Relaxed surfaces of BaTh2N3 (C2/m)

Miller indices refer to the conventional cell with roughly a = 6.5 Å, b = 11.2 Å, c = 6.5 Å, beta = 109.5°. A slab's termination, or an adsorbate's site, needn't be the most stable one. Unless it was free, the lattice is the bulk crystal's, which may come from another functional.

A (010) slab with Ba2 beyond the crystal's formula (10 Ba, 24 N and 16 Th atoms), relaxed in r2SCAN:
50
Lattice="7.5294 0 0 0.0007 10.6076 0 0 0 29.002" pbc="T T F"
Ba 0.02 0.004 7.979
Ba 5.545 3.049 9.429
Ba 1.986 7.535 9.431
Th 1.849 2.747 9.98
Th 5.686 7.861 9.951
N 1.697 0.319 10.114
N 5.846 10.317 10.104
N 1.954 5.098 10.385
N 5.573 5.501 10.372
Th 3.771 0.012 11.523
N 7.277 7.915 11.549
N 4.017 7.967 11.502
N 0.253 2.674 11.595
N 3.523 2.664 11.55
Th 7.527 0.022 11.684
Th 3.772 5.284 11.82
Th 7.524 5.288 11.752
N 2.137 0.228 13.346
N 5.398 10.409 13.326
N 1.655 5.04 13.54
N 5.865 5.527 13.523
Ba 1.888 7.97 13.491
Ba 5.642 2.635 13.565
Th 5.642 7.969 13.593
Th 1.891 2.638 13.673
Th 3.756 0.014 15.329
Ba 0.006 0.017 15.437
Th 0.006 5.29 15.409
Ba 3.76 5.289 15.511
N 7.312 7.732 15.479
N 3.993 8.219 15.462
N 3.51 2.424 15.656
N 0.25 2.851 15.676
Th 1.876 7.976 17.182
Th 5.65 2.63 17.318
Th 5.653 7.972 17.25
N 5.395 10.586 17.407
Th 1.876 2.64 17.479
N 1.631 5.292 17.5
N 5.9 5.345 17.453
N 2.125 10.596 17.452
N 0.074 7.759 18.63
N 3.694 8.161 18.617
N 3.95 2.333 18.888
N 7.331 2.943 18.898
Th 3.798 10.512 19.022
Th 7.492 5.399 19.051
Ba 3.662 5.724 19.571
Ba 0.103 10.21 19.573
Ba 5.627 2.648 21.023

A (010) slab (4 Ba, 12 N and 8 Th atoms), relaxed in r2SCAN:
24
Lattice="6.5043 0 0 2.1458 6.1397 0 0 0 25.2806" pbc="T T F"
Ba 0 0 7.632
Th 4.325 3.07 8.077
N 2.34 1.739 8.445
N 6.31 4.401 8.445
N 5.309 1.702 9.586
N 3.341 4.438 9.586
Th 3.252 0 9.772
Th 1.073 3.07 9.806
N 2.51 1.457 11.636
N 6.14 4.683 11.636
Ba 0 0 11.683
Th 4.325 3.07 11.793
Th 3.252 0 13.488
N 5.067 1.613 13.644
Ba 1.073 3.07 13.598
N 3.583 4.527 13.644
Th 0 0 15.475
Th 4.325 3.07 15.509
N 2.268 1.368 15.695
N 6.382 4.772 15.695
N 5.237 1.331 16.836
N 3.413 4.808 16.836
Th 3.252 0 17.204
Ba 1.073 3.07 17.649
